Relaxed structures: R32 Ga7Te10(01-12) on F-43m CdS(110)

1 cell of Ga7Te10(01-12) on 6 of CdS(110), with [01-1-1] along [1-1-1]; the film is strained by −0.2% and −0.7% in the plane and +0.4% along its normal. The learned potential PET-MAD placed the film on the substrate, for up to three pairs of terminations. DFT then relaxed up to 6 Å on each side of the interface, with the rest of the substrate held and the rest of the film rigid, and the same atoms of each slab alone.

The interface (66 Cd, 56 Ga, 66 S and 80 Te atoms), relaxed in r2SCAN+rVV10:
268
Lattice="8.2902 5.862 0 -8.2902 11.7241 0 0 0 64" pbc="T T F"
S 2.08 1.59 6.517
S -2.065 7.452 6.517
S 2.08 7.452 6.517
S 6.225 7.452 6.517
S -2.065 13.314 6.517
S 2.08 13.314 6.517
Cd 0.007 0.443 7.166
Cd -4.138 6.305 7.166
Cd 0.007 6.305 7.166
Cd 4.152 6.305 7.166
Cd -4.138 12.167 7.166
Cd 0.007 12.167 7.166
Cd -2.067 2.965 8.614
Cd 2.078 2.965 8.614
Cd -6.213 8.827 8.614
Cd -2.067 8.827 8.614
Cd 2.078 8.827 8.614
Cd -2.067 14.689 8.614
S 0.005 4.418 8.783
S 4.151 4.418 8.783
S -4.14 10.28 8.783
S 0.005 10.28 8.783
S 4.151 10.28 8.783
S 0.005 16.142 8.783
Cd 0.003 0.048 10.849
S 2.076 1.511 10.755
Cd -4.142 5.91 10.849
Cd 0.003 5.91 10.849
Cd 4.149 5.91 10.849
S -2.069 7.373 10.755
S 2.076 7.373 10.755
S 6.221 7.373 10.755
Cd -4.142 11.772 10.849
Cd 0.003 11.772 10.849
S -2.069 13.235 10.755
S 2.076 13.235 10.755
Cd -2.073 2.931 12.859
Cd 2.073 2.931 12.859
S 0 4.397 12.859
S 4.145 4.396 12.859
Cd -6.218 8.793 12.859
Cd -2.072 8.793 12.859
Cd 2.073 8.793 12.859
S -4.145 10.259 12.859
S 0 10.258 12.859
S 4.145 10.259 12.859
Cd -2.073 14.655 12.859
S 0 16.121 12.859
Cd 0 0 14.932
S 2.073 1.466 14.932
Cd -4.145 5.862 14.932
Cd 0 5.862 14.932
Cd 4.145 5.862 14.932
S -2.073 7.328 14.932
S 2.073 7.328 14.932
S 6.218 7.327 14.932
Cd -4.145 11.724 14.932
Cd 0 11.724 14.932
S -2.073 13.19 14.932
S 2.072 13.19 14.932
Cd -2.073 2.931 17.004
Cd 2.073 2.931 17.004
S 0 4.397 17.004
S 4.145 4.396 17.004
Cd -6.218 8.793 17.004
Cd -2.072 8.793 17.004
Cd 2.073 8.793 17.004
S -4.145 10.259 17.004
S 0 10.258 17.004
S 4.145 10.259 17.004
Cd -2.073 14.655 17.004
S 0 16.121 17.004
Cd 0 0 19.077
S 2.073 1.466 19.077
Cd -4.145 5.862 19.077
Cd 0 5.862 19.077
Cd 4.145 5.862 19.077
S -2.073 7.328 19.077
S 2.073 7.328 19.077
S 6.218 7.327 19.077
Cd -4.145 11.724 19.077
Cd 0 11.724 19.077
S -2.073 13.19 19.077
S 2.072 13.19 19.077
Cd -2.073 2.931 21.149
Cd 2.073 2.931 21.149
S 0 4.397 21.149
S 4.145 4.396 21.149
Cd -6.218 8.793 21.149
Cd -2.072 8.793 21.149
Cd 2.073 8.793 21.149
S -4.145 10.259 21.149
S 0 10.258 21.149
S 4.145 10.259 21.149
Cd -2.073 14.655 21.149
S 0 16.121 21.149
Cd 8.11 5.911 23.148
Cd -4.186 11.841 23.118
S 2.131 13.044 23.07
S 1.946 1.442 23.165
Cd 4.149 5.934 23.181
S -2.05 7.241 23.154
Cd -0.03 11.746 23.191
Cd 0.054 5.81 23.281
S 2.066 7.395 23.335
S 6.153 7.482 23.31
Cd 4.201 11.602 23.29
S -2.085 13.23 23.277
Cd -6.151 8.759 25.016
Cd -2.199 8.898 25.03
S -0.07 15.893 24.97
S 3.992 4.292 25.119
S -4.208 10.355 25.137
S -0.023 10.176 25.22
Cd 1.988 2.775 25.301
Cd 2.178 8.898 25.417
S 0.021 4.46 25.494
S 4.21 10.386 25.539
Cd -2.219 14.611 25.487
Cd -2.067 2.968 25.564
Cd -7.86 11.624 26.75
S 6.249 6.607 26.828
Cd -0.261 12.049 26.823
S 1.7 13.413 27.112
Cd 3.853 5.562 27.235
S -2.049 7.545 27.177
Cd 0.073 6.234 27.294
S 2.092 1.526 27.425
Cd -4.409 6.343 27.405
Cd -4.281 11.579 27.429
S 2.242 7.558 27.703
S -2.283 13.219 27.669
Ga 6.341 6.295 29.147
Te -4.686 9.354 29.09
Ga -2.302 8.622 29.275
Te 5.729 8.787 29.566
Ga 3.102 8.695 29.704
Te 0.341 17.093 29.824
Te 4.357 4.682 29.862
Te 2.693 11.277 29.855
Ga -2.473 14.119 30.093
Te -1.403 6.399 30.42
Te -0.915 10.296 30.922
Te -4.433 12.413 30.936
Te 0.806 3.562 31.473
Ga -3.794 6.258 31.654
Te 2.353 7.406 31.858
Ga -1.596 2.868 32.051
Ga -0.208 8.019 32.137
Ga -0.343 16.611 32.263
Ga -3.2 10.51 32.37
Te -0.832 14.075 32.433
Ga 2.38 1.931 32.715
Te -4.682 8.394 32.834
Te 5.996 6.456 33.179
Te -3.024 4.536 33.513
Ga 2.995 9.078 33.877
Te 1.441 11.218 33.897
Te -6.77 11.501 34.011
Te 3.843 3.459 34.304
Te -0.908 7.509 34.539
Ga -2.154 13.893 34.774
Te -2.804 11.305 34.931
Ga -0.535 1.05 35.152
Ga -0.54 9.962 35.17
Te -0.142 3.494 35.781
Te 3.317 7.407 35.793
Ga 2.293 3.037 36.41
Ga 2.155 11.89 36.403
Te 1.646 14.474 36.64
Ga -1.01 14.73 36.798
Te -3.7 5.566 37.039
Te 6.838 5.596 37.262
Te -5.512 12.396 37.55
Ga 1.826 8.223 37.74
Te 0.329 10.405 37.656
Te -0.165 6.523 38.242
Te 3.261 4.53 38.399
Te -3.253 9.509 38.786
Ga 0.49 0.602 38.879
Ga -5.685 8.733 39.13
Te -1.709 13.457 39.051
Ga -4.297 13.884 39.398
Ga 3.951 10.931 39.472
Ga 0.978 4.638 39.734
Te 3.503 8.344 39.815
Ga -1.688 7.845 39.987
Te -0.584 2.617 40.08
Te 1.953 12.409 40.47
Te -7.062 10.452 40.631
Ga -1.026 14.993 41.129
Te 5.697 5.404 41.212
Te -2.526 5.712 41.314
Te -0.217 9.382 41.597
Te -4.967 13.432 41.832
Ga 2.077 8.091 42.067
Te 1.427 5.504 42.224
Ga -4.595 6.973 42.445
Ga 3.691 4.161 42.463
Te -4.201 9.417 43.074
Te -0.742 13.33 43.086
Ga 6.386 6.089 43.696
Ga -1.766 8.96 43.703
Te 5.877 8.673 43.934
Ga 3.221 8.929 44.091
Te -7.759 11.489 44.332
Te 2.779 11.519 44.555
Te -1.281 6.595 44.843
Te 4.56 4.604 44.949
Ga -2.233 14.146 45.034
Te -4.224 12.446 45.535
Te -0.798 10.453 45.692
Te 0.978 3.708 46.08
Ga -3.569 6.525 46.172
Te 2.522 7.655 46.344
Ga -1.454 2.932 46.423
Ga -0.066 8.083 46.692
Ga -0.108 16.854 46.765
Ga -3.081 10.561 47.027
Te -0.556 14.267 47.108
Ga 2.544 2.044 47.28
Te -4.644 8.54 47.373
Te 6.184 6.607 47.763
Te -2.831 4.651 47.924
Ga 3.205 9.191 48.422
Te 1.638 11.327 48.505
Te -6.585 11.635 48.607
Te 4.014 3.581 48.89
Te -0.736 7.63 49.125
Ga -1.982 14.014 49.36
Te -2.632 11.427 49.517
Ga -0.363 1.172 49.738
Ga -0.368 10.084 49.756
Te 0.03 3.616 50.367
Te 3.489 7.528 50.379
Ga 2.465 3.158 50.996
Ga 2.327 12.012 50.989
Te 1.818 14.596 51.227
Ga -0.838 14.852 51.385
Te -3.528 5.687 51.625
Te 7.01 5.718 51.848
Te -5.34 12.518 52.136
Te 0.467 10.553 52.237
Ga 1.999 8.409 52.283
Te -0.007 6.726 52.832
Te 3.427 4.668 52.97
Ga 0.665 0.691 53.486
Te -1.484 13.643 53.639
Ga -5.664 8.738 53.771
Te -3.218 9.65 53.946
Ga -4.047 13.999 53.914
Ga 4.12 11.215 54.127
Ga 1.073 4.726 54.213
Te 3.778 8.515 54.296
Te -0.453 2.717 54.638
Ga -1.457 7.902 54.769
Te 2.043 12.471 55.125
Te -6.907 10.576 55.254
Ga -0.899 15.2 55.834
Ga 1.827 8.053 55.914
Te -2.374 5.803 55.992
Te 5.98 5.672 56.102
Te -0.141 9.534 56.366
Te -4.73 13.601 56.38
Ga 3.887 4.391 56.502
Ga -4.149 8.218 56.686
Te 1.57 5.591 56.762
Te -0.83 13.418 57.564

The strained slab of R32 Ga7Te10(01-12) alone (56 Ga and 80 Te atoms), relaxed in r2SCAN+rVV10:
136
Lattice="8.2902 5.862 0 -8.2902 11.7241 0 0 0 43.2" pbc="T T F"
Te -4.325 9.455 6.917
Te 5.73 8.522 8.21
Ga -2.456 8.877 8.267
Te 4.225 4.358 8.528
Te 2.654 11.491 8.495
Te 0.316 17 8.554
Ga 6.16 5.999 8.9
Te -1.482 6.529 9.013
Ga 3.392 9.189 9.146
Te -4.51 12.235 9.724
Te -0.972 10.347 9.921
Ga -2.998 14.302 9.942
Ga -3.857 6.392 10.246
Te 0.86 3.594 10.31
Ga -1.555 2.882 10.741
Te 2.298 7.421 10.677
Ga -0.32 7.966 10.929
Ga -0.117 16.664 11.053
Ga -3.253 10.445 11.28
Te -0.797 14.091 11.293
Te -4.836 8.421 11.526
Ga 2.334 1.877 11.551
Te 6.042 6.422 11.842
Te -3.106 4.558 12.09
Ga 2.97 9.056 12.726
Te 1.421 11.201 12.744
Te -6.711 11.494 12.951
Te 3.825 3.434 13.143
Te -0.926 7.484 13.379
Ga -2.171 13.868 13.614
Te -2.822 11.28 13.77
Ga -0.553 1.025 13.992
Ga -0.558 9.937 14.009
Te -0.16 3.469 14.62
Te 3.299 7.382 14.633
Ga 2.275 3.011 15.25
Ga 2.137 11.865 15.242
Te 1.629 14.449 15.48
Ga -1.027 14.705 15.638
Te -3.718 5.541 15.879
Te 6.82 5.571 16.101
Te -5.53 12.371 16.389
Te 0.311 10.38 16.495
Ga 1.808 8.198 16.58
Te -0.183 6.498 17.081
Te 3.244 4.505 17.239
Te -3.271 9.484 17.626
Ga 0.472 0.577 17.718
Te -1.727 13.431 17.891
Ga -5.703 8.708 17.969
Ga -4.314 13.859 18.238
Ga 3.933 10.906 18.312
Ga 0.96 4.613 18.573
Te 3.486 8.319 18.655
Ga -1.705 7.82 18.826
Te -0.602 2.592 18.919
Te 1.935 12.384 19.309
Te -7.08 10.427 19.47
Ga -1.044 14.967 19.969
Te 5.679 5.379 20.051
Te -2.543 5.687 20.154
Te -0.234 9.357 20.436
Te -4.985 13.406 20.672
Ga 2.06 8.066 20.907
Te 1.409 5.479 21.063
Ga 3.673 4.136 21.302
Ga -4.612 6.948 21.285
Te -4.219 9.392 21.913
Te -0.76 13.304 21.925
Ga 6.368 6.064 22.535
Ga -1.784 8.934 22.543
Te 5.86 8.648 22.773
Ga 3.204 8.903 22.931
Te -7.777 11.463 23.172
Te 2.761 11.494 23.394
Te -1.299 6.57 23.682
Te 4.542 4.579 23.788
Ga -2.251 14.121 23.873
Te -4.242 12.421 24.374
Te -0.816 10.427 24.532
Te 0.961 3.683 24.919
Ga -3.587 6.5 25.011
Te 2.504 7.63 25.184
Ga -1.472 2.907 25.262
Ga -0.083 8.057 25.531
Ga -0.126 16.829 25.605
Ga -3.099 10.536 25.866
Te -0.573 14.242 25.948
Ga 2.526 2.019 26.119
Te -4.661 8.515 26.212
Te 6.167 6.582 26.602
Te -2.849 4.626 26.763
Ga 3.187 9.166 27.262
Te 1.62 11.302 27.345
Te -6.602 11.61 27.447
Te 3.997 3.556 27.729
Te -0.754 7.605 27.965
Ga -1.999 13.989 28.2
Te -2.65 11.402 28.356
Ga -0.381 1.147 28.578
Ga -0.386 10.058 28.595
Te 0.013 3.591 29.206
Te 3.471 7.503 29.219
Ga 2.447 3.133 29.836
Ga 2.309 11.987 29.829
Te 1.801 14.571 30.066
Ga -0.855 14.826 30.224
Te -3.546 5.662 30.465
Te 6.992 5.693 30.687
Te -5.358 12.493 30.975
Ga 1.982 8.384 31.122
Te 0.449 10.528 31.077
Te -0.025 6.701 31.671
Te 3.409 4.643 31.809
Ga 0.647 0.666 32.326
Te -1.501 13.617 32.479
Ga -5.681 8.713 32.61
Te -3.236 9.625 32.785
Ga -4.065 13.974 32.754
Ga 4.103 11.19 32.966
Ga 1.055 4.701 33.053
Te 3.76 8.49 33.136
Te -0.471 2.692 33.477
Ga -1.474 7.877 33.609
Te 2.025 12.446 33.964
Te -6.925 10.551 34.093
Ga -0.917 15.175 34.673
Te -2.391 5.778 34.831
Ga 1.809 8.028 34.753
Te 5.962 5.647 34.941
Te -0.158 9.508 35.205
Te -4.747 13.575 35.22
Ga 3.869 4.366 35.341
Ga -4.167 8.193 35.526
Te 1.553 5.566 35.602
Te -0.848 13.392 36.403
